Relaxed structures: Ibam Ba2ZnBi2(011) on Pmmm KAuO2(011)

1 cell of Ba2ZnBi2(011) on 3 of KAuO2(011), with [100] along [11-1]; the film is strained by +3.4% and +1.8% in the plane and −1.7% along its normal. The learned potential PET-MAD placed the film on the substrate, for up to three pairs of terminations. DFT then relaxed up to 6 Å on each side of the interface, with the rest of the substrate held and the rest of the film rigid, and the same atoms of each slab alone.

The interface (24 Au, 14 Ba, 14 Bi, 24 K, 48 O and 7 Zn atoms), relaxed in r2SCAN+rVV10:
131
Lattice="3.025 6.7893 0 -9.0749 0 0 0 0 57.6" pbc="T T F"
O -7.558 1.448 6.704
O -4.533 1.448 6.704
O -1.508 1.448 6.704
Au -6.045 2.677 7.166
Au -3.02 2.677 7.166
Au 0.005 2.677 7.166
K -6.041 6.139 7.263
K -3.016 6.139 7.263
K 0.009 6.139 7.263
O -4.535 3.921 7.663
O -1.51 3.921 7.663
O 1.515 3.921 7.663
O -4.535 6.396 9.601
O -1.51 6.396 9.601
O 1.514 6.396 9.601
K -6.047 4.159 10.183
K -3.022 4.159 10.183
K 0.003 4.159 10.183
Au -6.048 0.763 10.254
Au -3.023 0.763 10.254
Au 0.002 0.763 10.254
O -7.561 1.93 10.886
O -4.536 1.93 10.886
O -1.511 1.93 10.886
O -4.537 4.585 12.523
O -1.513 4.585 12.523
O 1.512 4.585 12.523
K -6.05 2.333 13.215
K -3.025 2.333 13.215
K 0 2.333 13.215
Au -6.05 5.727 13.215
Au -3.025 5.727 13.215
Au 0 5.727 13.215
O -7.562 0.08 13.907
O -4.537 0.08 13.907
O -1.512 0.08 13.907
O -7.562 2.761 15.533
O -4.537 2.761 15.533
O -1.512 2.761 15.533
K -6.05 0.508 16.225
K -3.025 0.508 16.225
K 0 0.508 16.225
Au -6.05 3.903 16.225
Au -3.025 3.903 16.225
Au 0 3.903 16.225
O -4.537 5.045 16.917
O -1.512 5.045 16.917
O 1.513 5.045 16.917
O -7.562 0.937 18.542
O -4.537 0.937 18.542
O -1.512 0.937 18.542
Au -6.05 2.079 19.235
Au -3.025 2.079 19.235
Au 0 2.079 19.235
K -6.05 5.473 19.235
K -3.025 5.473 19.235
K 0 5.473 19.235
O -7.562 3.22 19.927
O -4.537 3.22 19.927
O -1.512 3.22 19.927
O -4.537 5.902 21.552
O -1.512 5.902 21.552
O 1.513 5.902 21.552
Au -6.05 0.254 22.244
Au -3.025 0.254 22.244
Au 0 0.254 22.244
K -6.05 3.649 22.244
K -3.025 3.649 22.244
K 0 3.649 22.244
O -7.562 1.396 22.936
O -4.537 1.396 22.936
O -1.512 1.396 22.936
O -4.553 4.079 24.604
O -1.534 4.069 24.621
O 1.468 4.109 24.555
K -6.003 1.696 25.038
Au -6.077 5.24 25.284
Au -3.041 5.229 25.282
Au -0.035 5.248 25.28
K -0.029 1.884 25.364
K -3.064 1.911 25.604
O -4.554 6.403 25.953
O -1.535 6.378 25.991
O 1.47 6.402 25.981
Au -6.686 3.565 27.26
O -1.61 2.33 28.003
K -6.104 0.001 28.101
O -4.569 2.182 28.097
K 2.887 6.729 28.317
O -7.757 2.178 28.414
K -0.074 6.759 28.494
Au -3.173 3.471 28.648
Au -0.161 3.446 28.901
O -4.64 4.734 29.204
O -1.681 4.72 29.286
O 1.185 4.645 29.846
Ba -6.035 2.748 30.37
Bi -4.476 5.802 31.145
Zn 1.741 5.655 31.451
Ba -1.377 4.482 31.87
Bi -2.837 1.077 32.08
Bi 1.562 3.93 33.766
Ba -8.817 0.496 33.936
Zn 0.05 6.302 34.402
Ba -4.409 2.595 35.004
Bi -2.659 5.87 35.248
Bi -1.794 0.697 36.747
Ba -0.01 3.988 36.883
Zn -4.516 0.237 37.57
Ba -4.735 6.143 38.254
Bi -5.925 2.62 38.398
Bi -1.547 5.343 39.864
Ba -2.735 1.818 40.007
Zn -5.983 0.934 40.691
Ba 1.606 3.972 41.38
Bi -8.703 0.473 41.517
Bi -4.752 2.024 42.999
Ba -2.968 5.316 43.135
Zn -7.474 1.565 43.822
Ba -1.643 0.682 44.506
Bi 0.191 3.948 44.65
Bi -4.505 6.671 46.116
Ba -5.693 3.146 46.259
Zn 0.142 2.299 46.962
Ba -1.411 5.423 47.526
Bi -2.55 1.741 47.856
Bi 1.294 3.341 49.295
Ba -5.912 6.624 49.368
Zn -1.353 3.363 49.971
Ba -4.708 2.075 50.646
Bi -2.984 5.25 50.838

The strained slab of Ibam Ba2ZnBi2(011) alone (14 Ba, 14 Bi and 7 Zn atoms), relaxed in r2SCAN+rVV10:
35
Lattice="3.025 6.7893 0 -9.0749 0 0 0 0 33.6" pbc="T T F"
Bi -4.714 6.06 6.692
Ba -5.937 2.649 6.833
Zn 1.839 5.981 7.506
Ba -1.755 4.784 8.126
Bi -2.945 1.179 8.191
Bi 1.43 4.005 9.626
Ba -8.673 0.535 9.988
Zn 0.082 6.394 10.5
Ba -4.457 2.612 11.219
Bi -2.654 5.854 11.393
Bi -1.775 0.685 12.848
Ba 0.009 3.976 12.984
Zn -4.497 0.226 13.672
Ba -4.716 6.131 14.355
Bi -5.906 2.608 14.499
Bi -1.528 5.332 15.966
Ba -2.716 1.807 16.109
Zn -5.964 0.922 16.793
Ba 1.625 3.96 17.482
Bi -8.684 0.461 17.618
Bi -4.733 2.013 19.1
Ba -2.949 5.304 19.236
Zn -7.455 1.554 19.924
Ba -1.624 0.67 20.607
Bi 0.21 3.936 20.751
Bi -4.486 6.66 22.217
Ba -5.674 3.135 22.361
Zn 0.161 2.287 23.063
Ba -1.391 5.411 23.627
Bi -2.53 1.729 23.958
Bi 1.313 3.329 25.396
Ba -5.893 6.612 25.469
Zn -1.334 3.351 26.073
Ba -4.689 2.063 26.747
Bi -2.965 5.238 26.939
